Relaxed structures from a DFT study of N on O's site in amorphous In-Ga-Zn oxide (In:Ga:Zn = 4:1:1)

They can include metastable forms and reference structures, such as a clean host or a free molecule. Learned potentials proposed many of the starting structures, and made any amorphous part.

A periodic cell (Ga12In48NO101Zn12, charge -1), relaxed in HSE06:
174
Lattice="13.1555 0 0 0 13.1555 0 0 0 13.1555" pbc="T T T"
O 1.187 0.555 0.186
In 3.662 7.293 0.154
O 4.739 3.377 0.377
In 7.196 6.909 0.422
In 8.824 3.695 0.459
O 9.609 11.121 0.587
O 2.413 5.658 0.69
O 2.461 11.438 0.82
In 5.959 1.683 0.855
Ga 11.473 1.521 0.989
O 9.604 1.705 0.993
In 3.045 0.342 1.147
In 10.552 6.668 1.198
O 0.712 8.195 1.194
O 11.63 12.848 1.205
O 12.099 5.237 1.328
In 0.397 11.95 1.282
O 5.356 10.935 1.438
O 7.414 0.164 1.556
O 8.891 7.943 1.595
O 7.36 3.038 1.812
In 3.337 4.11 1.755
In 3.588 9.952 1.909
In 0.697 6.222 1.958
O 9.636 4.717 2.112
O 6.51 5.969 2.082
O 3.845 7.907 2.132
O 2.726 2.175 2.279
O 4.803 0.513 2.426
In 10.426 11.456 2.487
N 11.957 2.358 2.58
O 12.343 10.688 2.617
Ga 11.392 4.122 2.656
In 8.591 1.483 2.863
O 1.275 4.38 2.894
In 6.3 12.076 2.868
O 1.227 13.13 2.933
O 11.781 7.332 2.951
In 0.041 8.886 3.135
In 0.799 2.241 3.192
In 7.732 4.808 3.233
O 8.501 10.889 3.279
In 5.164 6.938 3.385
O 2.034 10.078 3.398
O 6.31 8.706 3.489
In 8.361 8.702 3.473
O 3.995 5.059 3.557
O 1.543 7.101 3.806
O 10.114 13.144 3.831
In 3.836 1.588 4.003
O 7.343 0.38 4.243
O 8.704 6.494 4.316
O 8.392 3.089 4.39
O 5.41 2.776 4.501
O 11.199 4.708 4.454
O 5.36 11.124 4.454
In 2.18 5.158 4.643
In 1.627 11.894 4.569
In 10.779 6.896 4.683
O 10.091 8.915 4.721
O 6.285 5.588 4.779
Zn 8.612 12.151 4.791
In 11.742 0.451 4.994
In 2.441 8.689 4.99
O 2.385 2.827 5.053
O 3.16 0.066 5.169
O 13.088 1.97 5.199
O 4.489 8.051 5.287
Ga 5.839 9.463 5.26
Ga 5.059 4.341 5.416
O 0.139 8.819 5.41
Zn 9.509 4.148 5.526
O 12.914 11.951 5.54
In 6.968 1.951 5.655
O 7.473 8.569 5.75
Ga 7.365 6.676 5.865
In 12.448 3.825 6.035
O 0.68 5.305 6.007
O 2.65 10.609 5.99
In 4.513 12.041 6.197
O 3.705 5.232 6.355
In 9.23 9.339 6.548
Zn 12.611 10.221 6.531
O 8.679 11.428 6.539
Ga 1.789 2.045 6.637
O 8.39 5.364 6.717
O 11.379 6.691 6.689
In 0.326 7.168 6.781
O 2.393 7.684 6.817
O 5.756 0.542 6.9
O 5.968 3.558 6.944
O 11.155 0.368 7.029
O 8.415 1.319 6.992
O 10.653 3.671 7.014
Ga 4.199 7.029 6.974
O 5.602 10.414 6.959
O 6.078 6.851 7.31
O 1.445 0.469 7.534
O 0.523 3.076 7.59
O 10.95 9.98 7.613
Zn 10.372 11.839 7.643
Zn 10.052 2.001 7.782
O 3.223 2.572 7.847
Ga 2.389 10.611 7.817
In 7.537 12.777 7.774
Zn 12.914 12.828 7.753
In 10.015 5.845 8.012
O 8.989 7.971 8.143
O 0.602 10.76 8.117
O 3.595 12.014 8.217
In 5.161 1.977 8.38
In 7.158 4.55 8.395
In 3.115 4.549 8.466
O 3.819 6.516 8.809
O 0.475 7.188 8.843
Zn 7.083 7.803 8.798
O 3.316 9.429 8.887
In 5.076 10.62 9.075
O 9.047 4.517 9.226
O 9.08 12.05 9.188
O 6.806 2.688 9.341
In 2.453 0.333 9.364
Ga 0.421 3.195 9.386
O 6.495 12.218 9.439
O 11.935 12.335 9.447
In 10.414 8.783 9.515
O 9.975 1.652 9.699
In 2.252 7.86 9.707
O 6.737 9.498 9.654
O 1.494 4.671 9.777
O 6.914 6.098 9.875
O 10.544 6.668 9.932
O 12.067 4.013 10.011
O 4.246 1.139 10.11
In 12.486 6.071 10.145
Ga 10.388 13.071 10.07
O 4.32 4.075 10.234
In 0.071 10.816 10.245
O 0.948 1.676 10.278
Ga 7.859 10.899 10.271
O 12.133 9.117 10.49
Zn 8.078 2.227 10.641
In 5.004 5.999 10.648
O 1.721 12.031 10.612
Zn 8.959 5.419 10.915
O 9.302 9.861 10.875
Zn 10.935 2.833 11.036
O 1.508 9.238 11.176
O 4.642 11.234 11.179
Zn 5.621 13.056 11.192
O 3.057 6.723 11.325
In 3.992 2.597 11.7
O 9.21 3.427 11.675
O 10.181 13.008 11.841
In 1.753 5.146 11.869
O 0.17 6.463 11.935
In 2.73 10.774 11.915
O 7.286 11.574 11.932
O 7.082 1.235 12.071
Ga 0.726 1.804 12.134
O 2.029 3.152 12.363
O 12.106 2.159 12.487
In 12.972 8.596 12.457
O 5.42 6.46 12.601
O 12.9 10.838 12.623
O 7.224 8.78 12.748
In 5.814 10.246 12.684
Zn 11.231 11.697 12.711
O 4.424 0.762 12.768
O 8.803 5.803 12.82
In 9.23 9.256 12.909
O 10.982 8.149 12.984
O 3.892 9.307 12.953
In 8.46 12.978 12.966
